Relaxed structures from a DFT study of the intrinsic stacking fault on (111) in a random zinc-blende GaAs0.75P0.25 alloy

They can include metastable forms and reference structures, such as a clean host or a free molecule. Learned potentials proposed many of the starting structures, and made any amorphous part.

The alloy (54 As, 72 Ga and 18 P atoms), relaxed in r2SCAN:
144
Lattice="11.9035 -6.8725 0 0 13.745 0 0 -2.2908 19.4716" pbc="T T T"
Ga 11.855 -2.252 0.344
Ga 9.916 -5.647 0.378
Ga 3.966 -2.304 0.397
Ga 7.992 -2.313 0.447
Ga 5.977 1.129 0.396
Ga 9.961 1.17 0.417
Ga 3.975 4.576 0.408
Ga 7.985 4.551 0.389
Ga 11.838 4.564 0.384
Ga 1.919 7.981 0.373
Ga 5.941 8.017 0.422
Ga 1.984 1.142 0.452
As 9.916 -5.697 2.827
As 3.983 -2.281 2.84
P 7.958 -2.291 2.828
As 11.875 -2.283 2.794
P 1.991 1.142 2.827
As 5.974 1.134 2.832
P 9.921 1.138 2.806
As 3.967 4.573 2.846
As 7.939 4.565 2.837
As 11.897 4.58 2.824
As 1.955 8.024 2.826
As 5.954 8.038 2.873
Ga 6.022 -1.173 3.615
Ga 1.989 -1.1 3.62
Ga 9.869 -1.112 3.597
Ga 0.048 2.274 3.598
Ga 3.936 2.252 3.622
Ga 7.997 2.255 3.632
Ga 11.842 2.267 3.641
Ga 1.962 5.726 3.628
Ga 9.916 5.736 3.639
Ga 7.946 -4.515 3.683
Ga 5.957 5.723 3.699
Ga 3.942 9.171 3.695
As 11.892 -4.582 6.042
P 7.907 -4.592 6.056
As 1.996 -1.163 6.068
As 5.978 -1.175 6.067
As 9.887 -1.145 6.053
As 3.977 2.301 6.064
As 7.948 2.288 6.087
As 1.997 5.741 6.066
As 9.899 5.729 6.084
P 5.956 5.751 6.07
As 0.001 9.17 6.092
P 3.98 9.152 6.071
Ga 5.948 -3.497 6.835
Ga 9.852 -3.467 6.831
Ga 4.017 6.902 6.83
Ga 7.889 6.902 6.836
Ga 0.001 -0.002 6.878
Ga 3.989 -0.005 6.873
Ga 11.889 -0.01 6.88
Ga 1.975 3.44 6.876
Ga 5.966 3.503 6.858
Ga 2.045 10.27 6.904
Ga 7.925 0.002 6.969
Ga 9.917 3.439 6.962
As 5.945 -3.431 9.285
As 9.899 -3.421 9.278
As 0.004 -0.025 9.313
As 3.991 -0.017 9.316
P 7.94 0.017 9.348
As 11.871 0.029 9.319
As 1.981 3.437 9.312
As 5.988 3.425 9.314
P 9.921 3.419 9.337
As 3.971 6.896 9.279
As 7.937 6.86 9.293
P 1.977 10.306 9.287
Ga 9.916 -5.718 10.116
Ga 3.918 -2.329 10.104
Ga 11.888 -2.28 10.123
Ga 7.926 -2.236 10.116
Ga 1.999 1.134 10.132
Ga 9.864 1.176 10.147
Ga 3.982 4.591 10.109
Ga 5.963 8.025 10.134
Ga 1.975 8.073 10.086
Ga 0 11.385 10.074
Ga 5.996 1.112 10.167
Ga 7.997 4.559 10.156
P 9.879 1.167 12.542
P 7.951 4.55 12.549
As 11.88 4.556 12.537
As 1.957 8.025 12.546
As 9.912 -5.731 12.571
As 3.982 -2.281 12.57
As 7.938 -2.266 12.582
As 11.876 -2.279 12.58
As 2.014 1.144 12.584
P 5.984 1.152 12.562
As 3.991 4.571 12.558
As 5.967 8.01 12.583
Ga 6.01 3.408 13.321
Ga 9.873 3.399 13.349
Ga 5.964 -3.435 13.441
Ga 0.005 -0.013 13.375
Ga 4.045 0.034 13.407
Ga 11.818 0.046 13.356
Ga 7.942 0.061 13.355
Ga 1.981 3.452 13.394
Ga 7.947 6.79 13.365
Ga 3.957 6.873 13.373
Ga 1.979 10.319 13.382
Ga 9.909 -3.443 13.458
P 5.968 -3.42 15.829
As 0.003 0.019 15.831
P 3.999 -0.013 15.799
As 7.933 -0.022 15.817
As 11.866 -0.008 15.824
As 1.961 3.427 15.848
As 5.952 3.417 15.784
As 9.913 3.421 15.82
As 3.97 6.893 15.821
As 7.945 6.889 15.822
As 2.009 10.329 15.826
P 9.908 -3.446 15.85
Ga 4.032 -2.258 16.595
Ga 7.944 -2.349 16.604
Ga 2.055 1.097 16.611
Ga 5.917 1.11 16.607
Ga 3.969 4.585 16.62
Ga 7.925 4.584 16.639
Ga 1.966 8.02 16.627
Ga 5.956 8.082 16.613
Ga 0.002 11.464 16.636
Ga 9.92 -5.674 16.675
Ga 11.836 -2.315 16.676
Ga 9.897 1.137 16.709
As 5.965 1.137 19.048
P 9.92 -5.696 19.057
As 3.973 -2.287 19.05
As 7.978 -2.307 19.063
P 11.868 -2.286 19.058
As 1.974 1.144 19.06
P 9.919 1.123 19.083
As 3.954 4.58 19.062
As 7.944 4.583 19.075
As 11.888 4.59 19.077
As 1.951 8.006 19.062
As 5.98 8.026 19.064

The alloy (54 As, 72 Ga and 18 P atoms), relaxed in r2SCAN:
144
Lattice="11.9035 -6.8725 0 0 13.745 0 1.9839 1.1454 19.4715" pbc="T T T"
Ga 11.856 -2.255 0.348
Ga 9.919 -5.646 0.369
Ga 5.976 1.126 0.403
Ga 9.959 1.168 0.418
Ga 3.975 4.577 0.408
Ga 7.984 4.552 0.381
Ga 11.838 4.564 0.378
Ga 1.916 7.984 0.371
Ga 5.941 8.021 0.418
Ga 3.966 11.443 0.406
Ga 7.991 -2.314 0.453
Ga 1.987 1.143 0.455
P 7.956 -2.294 2.833
As 11.873 -2.287 2.796
P 1.99 1.139 2.829
As 5.972 1.13 2.838
P 9.918 1.134 2.806
As 3.965 4.57 2.846
As 7.936 4.563 2.83
As 11.896 4.577 2.819
As 1.951 8.022 2.824
As 9.915 8.044 2.821
As 3.982 11.461 2.847
As 5.953 8.036 2.87
Ga 11.95 -4.601 3.599
Ga 6.021 -1.175 3.623
Ga 9.868 -1.114 3.6
Ga 3.935 2.251 3.623
Ga 7.996 2.256 3.63
Ga 11.838 2.267 3.638
Ga 1.959 5.725 3.626
Ga 9.914 5.732 3.634
Ga 1.988 12.643 3.621
Ga 5.955 5.722 3.696
Ga 3.941 9.167 3.695
Ga 7.946 9.226 3.684
As 11.894 -4.578 6.043
As 5.982 -1.171 6.074
As 9.889 -1.142 6.056
As 3.979 2.304 6.065
As 7.95 2.296 6.084
As 11.903 2.302 6.088
As 1.996 5.745 6.065
As 9.9 5.729 6.08
P 5.956 5.755 6.068
P 3.982 9.152 6.071
P 7.911 9.155 6.058
As 2.001 12.585 6.07
Ga 9.855 -3.465 6.836
Ga 4.015 6.901 6.831
Ga 7.891 6.901 6.834
Ga 5.95 10.249 6.836
Ga 3.993 0 6.879
Ga 11.889 -0.002 6.878
Ga 1.978 3.445 6.876
Ga 5.966 3.507 6.857
Ga 11.905 6.87 6.87
Ga 2.045 10.268 6.899
Ga 7.929 0.012 6.968
Ga 9.917 3.44 6.97
As 9.902 -3.421 9.284
As 3.995 -0.012 9.323
P 7.945 0.028 9.346
As 11.869 0.035 9.318
As 1.985 3.441 9.313
As 5.988 3.425 9.312
P 9.919 3.412 9.349
As 11.905 6.843 9.303
As 3.964 6.889 9.281
As 7.935 6.852 9.291
P 1.972 10.297 9.279
As 5.944 10.312 9.284
Ga 11.895 -2.269 10.119
Ga 7.924 -2.222 10.1
Ga 1.991 1.136 10.121
Ga 11.904 4.509 10.07
Ga 3.989 4.587 10.123
Ga 5.958 8.016 10.124
Ga 9.916 8.019 10.109
Ga 1.972 8.07 10.096
Ga 3.906 11.412 10.089
Ga 6.006 1.119 10.175
Ga 9.868 1.17 10.175
Ga 7.992 4.553 10.164
As 11.884 4.551 12.532
As 3.963 11.458 12.548
As 11.89 -2.261 12.573
As 7.934 -2.243 12.559
As 2.004 1.148 12.57
P 6 1.162 12.574
P 9.887 1.155 12.581
P 7.945 4.539 12.56
As 4.002 4.567 12.576
As 1.954 8.021 12.562
As 5.958 7.996 12.569
As 9.914 8.001 12.562
Ga 4.046 0.037 13.345
Ga 9.879 3.403 13.349
Ga 9.909 -3.432 13.38
Ga 11.835 0.043 13.424
Ga 7.941 0.062 13.412
Ga 6.013 3.405 13.385
Ga 1.982 3.453 13.388
Ga 7.939 6.785 13.354
Ga 11.914 6.848 13.378
Ga 3.95 6.87 13.393
Ga 1.972 10.313 13.4
Ga 5.961 10.31 13.367
As 9.923 -3.403 15.832
As 4.009 0.023 15.801
P 7.951 0.028 15.81
P 11.882 0.005 15.829
P 5.975 3.413 15.786
As 9.909 3.402 15.814
As 1.982 3.465 15.84
As 7.925 6.84 15.806
As 3.94 6.86 15.848
As 11.907 6.858 15.839
As 5.964 10.328 15.817
As 1.964 10.293 15.853
Ga 7.937 -2.212 16.613
Ga 9.922 1.087 16.612
Ga 2.001 1.159 16.63
Ga 6.019 1.178 16.599
Ga 4.041 4.532 16.61
Ga 7.893 4.53 16.609
Ga 5.946 8.021 16.625
Ga 9.907 8.024 16.629
Ga 3.966 11.463 16.627
Ga 11.899 -2.22 16.673
Ga 11.88 4.565 16.701
Ga 1.912 7.986 16.681
As 7.947 4.568 19.049
As 7.962 -2.275 19.065
P 11.903 -2.254 19.056
As 5.959 1.149 19.053
As 9.96 1.126 19.068
As 1.977 1.155 19.072
As 3.961 4.58 19.06
P 11.901 4.556 19.077
P 1.945 8.019 19.061
As 5.935 8.019 19.065
As 9.927 8.022 19.067
As 3.94 11.448 19.062

The alloy (54 As, 72 Ga and 18 P atoms), relaxed in r2SCAN:
144
Lattice="11.9035 -6.8725 0 0 13.745 0 -1.9839 1.1454 19.4712" pbc="T T T"
Ga 9.918 -5.644 0.373
Ga 11.854 -2.251 0.354
Ga 1.987 1.144 0.447
Ga 5.977 1.126 0.393
Ga 9.961 1.168 0.424
Ga 3.977 4.575 0.403
Ga 7.987 4.552 0.38
Ga 11.839 4.564 0.383
Ga 1.915 7.983 0.381
Ga 5.941 8.018 0.416
Ga 3.963 11.44 0.401
Ga 7.992 -2.313 0.453
As 9.918 -5.7 2.824
As 3.984 -2.285 2.843
P 7.96 -2.293 2.833
P 1.994 1.14 2.823
As 5.976 1.13 2.829
P 9.922 1.134 2.811
As -0.028 4.586 2.802
As 3.969 4.57 2.842
As 7.942 4.564 2.829
As 1.954 8.022 2.832
As -0.003 11.449 2.824
As 5.956 8.035 2.87
Ga 6.022 -1.175 3.617
Ga 1.991 -1.1 3.62
Ga 9.87 -1.114 3.604
Ga 0.05 2.27 3.599
Ga 3.938 2.25 3.618
Ga 7.997 2.256 3.628
Ga 1.964 5.723 3.629
Ga 9.919 5.733 3.636
Ga -0.062 9.139 3.645
Ga 7.948 -4.518 3.683
Ga 5.958 5.72 3.695
Ga 3.944 9.168 3.696
As -0.014 2.292 6.043
As 5.975 -1.172 6.069
As 9.884 -1.142 6.059
As 3.976 2.304 6.06
As 7.945 2.296 6.083
As 1.993 5.744 6.068
As 9.899 5.731 6.082
P 5.953 5.752 6.067
As -0.002 9.173 6.094
P 3.98 9.153 6.072
P 7.907 9.157 6.057
As 1.996 12.586 6.068
Ga 9.852 -3.466 6.837
Ga 4.016 6.901 6.83
Ga 7.888 6.902 6.829
Ga 5.947 10.25 6.837
Ga 0.002 -0.001 6.879
Ga 3.989 0.001 6.875
Ga 1.975 3.442 6.872
Ga 5.962 3.504 6.86
Ga -0.018 6.867 6.884
Ga 2.044 10.272 6.901
Ga 7.922 0.011 6.964
Ga 9.914 3.44 6.965
As 5.944 -3.432 9.286
As 9.903 -3.422 9.285
As 3.995 -0.011 9.319
P 7.939 0.026 9.341
As 1.986 3.435 9.308
As 5.986 3.42 9.318
P 9.919 3.414 9.341
As -0.035 6.903 9.325
As 3.97 6.89 9.28
As 7.937 6.854 9.283
P 1.976 10.305 9.282
As 0.008 13.718 9.315
Ga 7.925 -2.222 10.099
Ga 2.001 1.137 10.135
Ga -0.003 4.593 10.124
Ga 3.982 4.585 10.119
Ga 5.964 8.017 10.126
Ga 9.913 8.018 10.11
Ga 1.976 8.074 10.084
Ga -0.002 11.381 10.073
Ga 3.912 11.421 10.096
Ga 6.002 1.11 10.183
Ga 9.859 1.173 10.161
Ga 7.994 4.557 10.153
P 7.948 4.545 12.545
As 1.958 8.027 12.542
As -0.026 11.422 12.536
As 3.974 -2.272 12.558
As 7.935 -2.242 12.557
As 2.019 1.149 12.59
P 5.994 1.147 12.586
P 9.869 1.161 12.563
As -0.009 4.595 12.58
As 3.993 4.562 12.571
As 5.968 7.999 12.574
As 9.906 8 12.563
Ga 6.018 3.404 13.339
Ga 5.966 -3.431 13.376
Ga 9.899 -3.435 13.385
Ga 4.048 0.036 13.418
Ga 7.941 0.056 13.424
Ga 1.988 3.448 13.436
Ga 9.865 3.401 13.351
Ga 7.941 6.776 13.373
Ga -0.083 6.922 13.358
Ga 3.954 6.871 13.369
Ga 1.982 10.319 13.382
Ga 0.009 13.728 13.361
As 5.963 -3.4 15.829
As 9.913 -3.415 15.838
As 0.027 0.012 15.812
P 4 0.024 15.813
P 7.932 0.005 15.829
P 1.994 3.422 15.818
As 5.956 3.402 15.807
As 9.891 3.413 15.821
As 7.935 6.844 15.836
As -0.037 6.871 15.825
As 3.949 6.861 15.817
As 1.994 10.333 15.828
Ga 9.926 -5.72 16.634
Ga 3.976 -2.213 16.617
Ga 5.97 1.087 16.61
Ga 2.05 1.171 16.588
Ga 0.057 4.545 16.613
Ga 3.932 4.539 16.595
Ga 1.966 8.027 16.629
Ga 5.942 8.027 16.629
Ga -0.016 11.453 16.624
Ga 7.937 -2.219 16.674
Ga 9.853 1.119 16.686
Ga 7.919 4.557 16.708
As 1.99 1.145 19.045
As 3.984 4.569 19.04
As 9.907 -5.717 19.075
As 3.995 -2.277 19.067
P 7.936 -2.252 19.058
As 5.997 1.127 19.066
P 9.882 1.149 19.066
As -0.014 4.586 19.062
P 7.937 4.554 19.082
As 1.96 8.019 19.068
As 5.962 8.023 19.067
As -0.034 11.442 19.06

The alloy (54 As, 72 Ga and 18 P atoms), relaxed in r2SCAN:
144
Lattice="11.9035 -6.8725 0 0 13.745 0 1.9839 1.1454 19.4717" pbc="T T T"
Ga 11.846 -2.252 0.348
Ga 9.917 -5.645 0.374
Ga 5.966 1.121 0.398
Ga 9.966 1.175 0.423
Ga 3.972 4.569 0.402
Ga 7.996 4.552 0.394
Ga 11.852 4.571 0.365
Ga 1.93 7.989 0.384
Ga 5.944 8.017 0.416
Ga 3.968 11.439 0.417
Ga 7.98 -2.316 0.459
Ga 1.98 1.142 0.472
P 7.954 -2.293 2.837
As 11.87 -2.285 2.799
P 1.988 1.142 2.841
As 5.968 1.13 2.836
P 9.922 1.138 2.811
As 3.964 4.568 2.842
As 7.945 4.565 2.839
As 11.903 4.58 2.811
As 1.96 8.027 2.834
As 9.918 8.044 2.826
As 5.956 8.037 2.87
As 3.986 11.459 2.855
Ga 11.948 -4.598 3.607
Ga 6.021 -1.173 3.628
Ga 9.866 -1.112 3.602
Ga 3.934 2.252 3.629
Ga 7.994 2.254 3.63
Ga 11.843 2.271 3.639
Ga 1.96 5.724 3.625
Ga 9.923 5.733 3.638
Ga 1.989 12.642 3.624
Ga 5.956 5.721 3.693
Ga 3.947 9.167 3.706
Ga 7.947 9.226 3.686
As 11.887 -4.58 6.051
As 5.976 -1.172 6.078
As 9.882 -1.142 6.059
As 3.973 2.303 6.07
As 7.944 2.292 6.085
As 11.904 2.301 6.09
As 1.993 5.741 6.065
P 5.953 5.75 6.066
As 9.9 5.727 6.084
P 3.983 9.149 6.08
P 7.907 9.154 6.06
As 1.995 12.582 6.072
Ga 9.849 -3.464 6.842
Ga 4.016 6.896 6.832
Ga 7.889 6.9 6.831
Ga 5.95 10.25 6.844
Ga 3.987 -0.002 6.879
Ga 11.887 -0.005 6.876
Ga 1.972 3.443 6.882
Ga 5.963 3.504 6.862
Ga 11.904 6.87 6.881
Ga 2.046 10.268 6.905
Ga 7.923 0.011 6.973
Ga 9.915 3.437 6.965
As 9.899 -3.416 9.291
As 3.989 -0.014 9.322
As 11.875 0.035 9.316
As 1.982 3.439 9.32
As 5.989 3.423 9.319
P 9.922 3.413 9.343
As 11.909 6.844 9.316
As 3.974 6.885 9.283
As 7.939 6.856 9.287
P 1.98 10.301 9.286
As 5.948 10.317 9.293
P 7.94 0.033 9.352
Ga 11.893 -2.268 10.119
Ga 7.924 -2.215 10.108
Ga 1.994 1.135 10.131
Ga 11.905 4.506 10.066
Ga 3.986 4.581 10.12
Ga 5.965 8.02 10.12
Ga 9.915 8.022 10.107
Ga 1.982 8.068 10.082
Ga 3.914 11.417 10.1
Ga 5.99 1.115 10.174
Ga 9.872 1.17 10.16
Ga 7.998 4.558 10.151
P 9.89 1.157 12.549
P 7.951 4.544 12.531
As 11.883 4.548 12.515
As 1.965 8.021 12.53
As 9.912 8.003 12.546
As 11.883 -2.266 12.562
As 7.933 -2.24 12.558
As 2.003 1.144 12.571
P 5.977 1.155 12.56
As 3.992 4.561 12.562
As 5.958 8.003 12.553
As 3.974 11.463 12.551
Ga 7.938 2.286 13.312
Ga 6.022 5.681 13.332
Ga 9.876 5.679 13.334
Ga 11.9 -4.572 13.374
Ga 5.95 -1.075 13.397
Ga 9.912 -1.069 13.406
Ga 4.033 2.256 13.392
Ga 11.843 2.256 13.35
Ga 1.994 5.726 13.376
Ga 3.958 9.157 13.373
Ga 7.935 9.188 13.354
Ga 1.959 12.579 13.368
As 11.91 -4.549 15.825
P 5.958 -1.116 15.791
P 9.904 -1.129 15.803
P 3.987 2.268 15.784
As 7.922 2.255 15.779
As 11.893 2.271 15.816
As 1.973 5.719 15.839
As 5.958 5.699 15.788
As 9.928 5.715 15.798
As 3.968 9.17 15.821
As 7.937 9.205 15.802
As 1.993 12.607 15.822
Ga 7.932 -2.208 16.581
Ga 5.902 1.121 16.59
Ga 9.91 1.089 16.623
Ga 2.037 1.189 16.6
Ga 3.972 4.502 16.599
Ga 7.944 4.553 16.619
Ga 5.962 8.01 16.613
Ga 9.92 8.024 16.618
Ga 4.032 11.49 16.594
Ga 11.83 -2.244 16.663
Ga 11.909 4.568 16.686
Ga 1.986 8.022 16.693
As 3.955 11.448 19.048
As 7.958 -2.279 19.052
P 11.886 -2.255 19.058
As 5.938 1.139 19.057
As 9.96 1.128 19.083
As 1.979 1.168 19.06
As 3.944 4.574 19.062
As 7.96 4.569 19.064
P 11.912 4.56 19.076
P 1.96 8.03 19.079
As 5.937 8.012 19.065
As 9.931 8.017 19.069

The alloy (54 As, 72 Ga and 18 P atoms), relaxed in r2SCAN:
144
Lattice="11.9035 -6.8725 0 0 13.745 0 -1.9839 1.1454 19.4712" pbc="T T T"
Ga 9.916 -5.64 0.374
Ga 11.84 -2.245 0.371
Ga 5.975 1.128 0.411
Ga 9.963 1.168 0.42
Ga 7.99 4.546 0.386
Ga 3.971 4.573 0.391
Ga 11.845 4.562 0.384
Ga 1.92 7.982 0.389
Ga 5.947 8.011 0.425
Ga 3.971 11.437 0.399
Ga 7.993 -2.311 0.453
Ga 1.978 1.15 0.45
As 9.917 -5.697 2.826
As 3.985 -2.286 2.843
P 7.958 -2.29 2.833
P 1.987 1.145 2.827
As 5.971 1.133 2.844
P 9.921 1.135 2.81
As -0.037 4.59 2.815
As 3.966 4.568 2.835
As 7.941 4.563 2.834
As 1.956 8.023 2.838
As -0.003 11.45 2.824
As 5.956 8.033 2.876
Ga 6.021 -1.175 3.621
Ga 1.992 -1.099 3.618
Ga 9.864 -1.11 3.612
Ga 0.046 2.273 3.608
Ga 3.932 2.253 3.624
Ga 7.998 2.255 3.633
Ga 1.963 5.722 3.629
Ga 9.918 5.734 3.636
Ga -0.063 9.14 3.644
Ga 7.947 -4.516 3.685
Ga 5.956 5.717 3.695
Ga 3.946 9.168 3.703
As 5.98 -1.174 6.073
As 9.884 -1.141 6.066
As -0.012 2.292 6.052
As 3.975 2.304 6.067
As 7.951 2.292 6.087
As 1.999 5.741 6.069
P 5.956 5.748 6.067
As 9.903 5.727 6.083
P 3.986 9.15 6.079
As 0.003 9.173 6.093
P 7.91 9.154 6.058
As 2 12.585 6.067
Ga 9.851 -3.466 6.842
Ga 4.02 6.897 6.834
Ga 7.891 6.899 6.829
Ga 5.952 10.249 6.842
Ga 3.992 -0.001 6.875
Ga 1.975 3.444 6.886
Ga 5.965 3.501 6.86
Ga -0.013 6.867 6.881
Ga 2.048 10.271 6.903
Ga 0.003 13.742 6.88
Ga 7.923 0.01 6.974
Ga 9.918 3.438 6.968
As 5.946 -3.43 9.292
As 9.893 -3.418 9.29
As 3.989 -0.011 9.318
As 1.977 3.443 9.324
As 5.987 3.42 9.316
P 9.919 3.413 9.346
As -0.033 6.908 9.319
As 3.972 6.886 9.285
As 7.935 6.853 9.284
P 1.976 10.304 9.285
As 0.001 13.717 9.316
P 7.933 0.031 9.353
Ga 7.922 -2.216 10.11
Ga 1.994 1.136 10.124
Ga -0.02 4.605 10.122
Ga 3.989 4.58 10.119
Ga 7.994 4.556 10.148
Ga 5.966 8.019 10.123
Ga 9.909 8.021 10.106
Ga 1.981 8.071 10.08
Ga -0.002 11.381 10.072
Ga 3.914 11.42 10.093
Ga 5.989 1.115 10.181
Ga 9.865 1.169 10.159
As 3.982 -2.279 12.541
P 9.881 1.154 12.548
P 7.949 4.542 12.528
As 1.967 8.024 12.525
As 9.906 8.002 12.546
As -0.024 11.422 12.524
As 7.934 -2.239 12.562
As 2.009 1.144 12.562
P 5.982 1.155 12.57
As -0.031 4.608 12.565
As 4.004 4.557 12.56
As 5.968 8.001 12.558
Ga 7.941 2.293 13.326
Ga 1.999 5.72 13.347
Ga 6.03 5.68 13.343
Ga 9.863 5.68 13.337
Ga -0.071 9.121 13.341
Ga 7.938 -4.549 13.37
Ga 5.955 -1.077 13.405
Ga 9.901 -1.063 13.425
Ga -0.002 2.292 13.357
Ga 4.035 2.252 13.4
Ga 3.966 9.162 13.36
Ga 1.969 12.579 13.357
As 7.938 -4.529 15.823
As 2.008 -1.137 15.807
P 5.963 -1.118 15.802
P 9.887 -1.117 15.83
As 0.008 2.311 15.802
P 3.991 2.26 15.795
As 7.925 2.268 15.799
As 1.979 5.709 15.799
As 5.973 5.696 15.804
As 9.903 5.717 15.802
As -0.027 9.132 15.801
As 3.98 9.178 15.805
Ga 9.925 -5.717 16.622
Ga 4.039 -2.255 16.606
Ga 7.92 -2.204 16.643
Ga 5.914 1.116 16.601
Ga 2.031 1.183 16.6
Ga 3.974 4.505 16.583
Ga -0.068 4.62 16.603
Ga 1.992 8.016 16.616
Ga 5.96 8.011 16.618
Ga 0.005 11.445 16.611
Ga 9.898 1.102 16.678
Ga 7.942 4.55 16.696
P 7.932 -2.25 19.046
As 3.987 4.564 19.04
As 9.905 -5.718 19.075
As 4.007 -2.288 19.068
As 5.989 1.132 19.068
P 9.89 1.149 19.07
As 1.986 1.15 19.063
As -0.04 4.597 19.064
P 7.944 4.553 19.082
As 1.966 8.02 19.066
As 5.966 8.014 19.069
As -0.026 11.439 19.059

The alloy (54 As, 72 Ga and 18 P atoms), relaxed in r2SCAN:
144
Lattice="11.9035 -6.8725 0 0 13.745 0 0 -2.2908 19.4717" pbc="T T T"
Ga 11.85 -2.242 0.349
Ga 9.918 -5.654 0.394
Ga 3.968 -2.309 0.407
Ga 7.989 -2.31 0.437
Ga 5.976 1.137 0.407
Ga 9.959 1.179 0.432
Ga 7.987 4.545 0.384
Ga 3.977 4.575 0.414
Ga 11.839 4.561 0.378
Ga 1.921 7.98 0.374
Ga 5.94 7.997 0.427
Ga 1.985 1.149 0.451
As 9.917 -5.704 2.838
As 3.984 -2.286 2.848
P 7.956 -2.287 2.823
As 11.872 -2.281 2.799
P 1.988 1.144 2.827
As 5.972 1.136 2.841
P 9.921 1.138 2.817
As 7.941 4.56 2.834
As 11.898 4.576 2.82
As 1.959 8.02 2.828
As 3.968 4.569 2.851
As 5.954 8.028 2.877
Ga 6.021 -1.172 3.62
Ga 1.988 -1.1 3.618
Ga 9.866 -1.112 3.603
Ga 0.047 2.276 3.603
Ga 3.933 2.252 3.627
Ga 7.997 2.256 3.638
Ga 11.845 2.266 3.642
Ga 1.962 5.724 3.63
Ga 9.918 5.728 3.642
Ga 7.944 -4.514 3.679
Ga 5.959 5.717 3.704
Ga 3.945 9.166 3.702
As 11.89 -4.576 6.048
P 7.907 -4.587 6.054
As 1.997 -1.158 6.067
As 5.977 -1.169 6.072
As 9.884 -1.139 6.06
As 3.974 2.307 6.069
As 7.948 2.295 6.091
As 1.996 5.745 6.068
As 9.901 5.729 6.087
P 5.956 5.751 6.074
As 0.003 9.175 6.093
P 3.983 9.153 6.078
Ga 5.951 -3.492 6.839
Ga 9.849 -3.462 6.837
Ga 4.018 6.9 6.835
Ga 7.891 6.903 6.831
Ga 0.002 0 6.877
Ga 3.988 0.001 6.877
Ga 11.889 -0.005 6.881
Ga 1.973 3.446 6.883
Ga 5.964 3.504 6.865
Ga 2.046 10.272 6.904
Ga 7.922 0.01 6.973
Ga 9.918 3.438 6.97
As 5.949 -3.431 9.288
As 9.895 -3.42 9.286
As 0.004 -0.031 9.313
As 3.987 -0.014 9.322
As 11.873 0.03 9.32
As 1.979 3.438 9.32
As 5.989 3.418 9.321
P 9.92 3.409 9.346
As 3.973 6.884 9.285
As 7.939 6.852 9.287
P 1.977 10.3 9.286
P 7.936 0.027 9.353
Ga 9.916 -5.723 10.103
Ga 3.914 -2.329 10.091
Ga 11.887 -2.274 10.121
Ga 7.924 -2.219 10.112
Ga 1.991 1.136 10.13
Ga 11.902 4.505 10.071
Ga 3.987 4.578 10.118
Ga 5.967 8.019 10.119
Ga 1.981 8.068 10.085
Ga 5.989 1.112 10.179
Ga 9.868 1.165 10.157
Ga 7.997 4.555 10.153
As 9.913 -5.738 12.543
As 3.98 -2.281 12.539
P 9.885 1.154 12.543
P 7.951 4.545 12.533
As 11.879 4.552 12.521
As 1.966 8.023 12.533
As 11.875 -2.271 12.565
As 7.936 -2.241 12.566
As 2 1.15 12.57
P 5.98 1.155 12.566
As 3.997 4.559 12.557
As 5.966 8.005 12.551
Ga 7.943 2.288 13.317
Ga 11.832 2.253 13.344
Ga 6.023 5.684 13.33
Ga 9.869 5.691 13.337
Ga 7.942 -4.558 13.365
Ga 11.895 -4.576 13.39
Ga 1.968 -1.164 13.351
Ga 5.952 -1.078 13.4
Ga 9.912 -1.064 13.418
Ga 4.032 2.255 13.395
Ga 1.992 5.718 13.357
Ga 3.967 9.161 13.365
As 11.902 -4.556 15.847
As 7.946 -4.543 15.818
As 2.005 -1.136 15.799
P 5.959 -1.122 15.794
P 9.903 -1.12 15.82
P 3.986 2.266 15.787
As 7.93 2.258 15.786
As 11.875 2.266 15.806
As 1.97 5.704 15.812
As 5.96 5.703 15.786
As 9.915 5.734 15.802
As 3.984 9.176 15.812
Ga 4.029 -2.254 16.604
Ga 7.934 -2.213 16.591
Ga 5.909 1.119 16.578
Ga 2.036 1.178 16.603
Ga 3.972 4.507 16.586
Ga 7.94 4.557 16.627
Ga 1.99 8.015 16.615
Ga 5.968 8.009 16.624
Ga 0.009 11.453 16.622
Ga 9.915 -5.717 16.687
Ga 11.832 -2.243 16.666
Ga 9.903 1.091 16.676
As 5.964 1.138 19.037
As 3.949 4.569 19.046
P 9.919 -5.706 19.074
As 3.976 -2.289 19.066
As 7.977 -2.287 19.062
P 11.861 -2.27 19.062
P 9.92 1.118 19.069
As 1.969 1.16 19.064
As 7.95 4.576 19.076
As 11.892 4.592 19.075
As 1.956 8.006 19.062
As 5.979 8.007 19.08
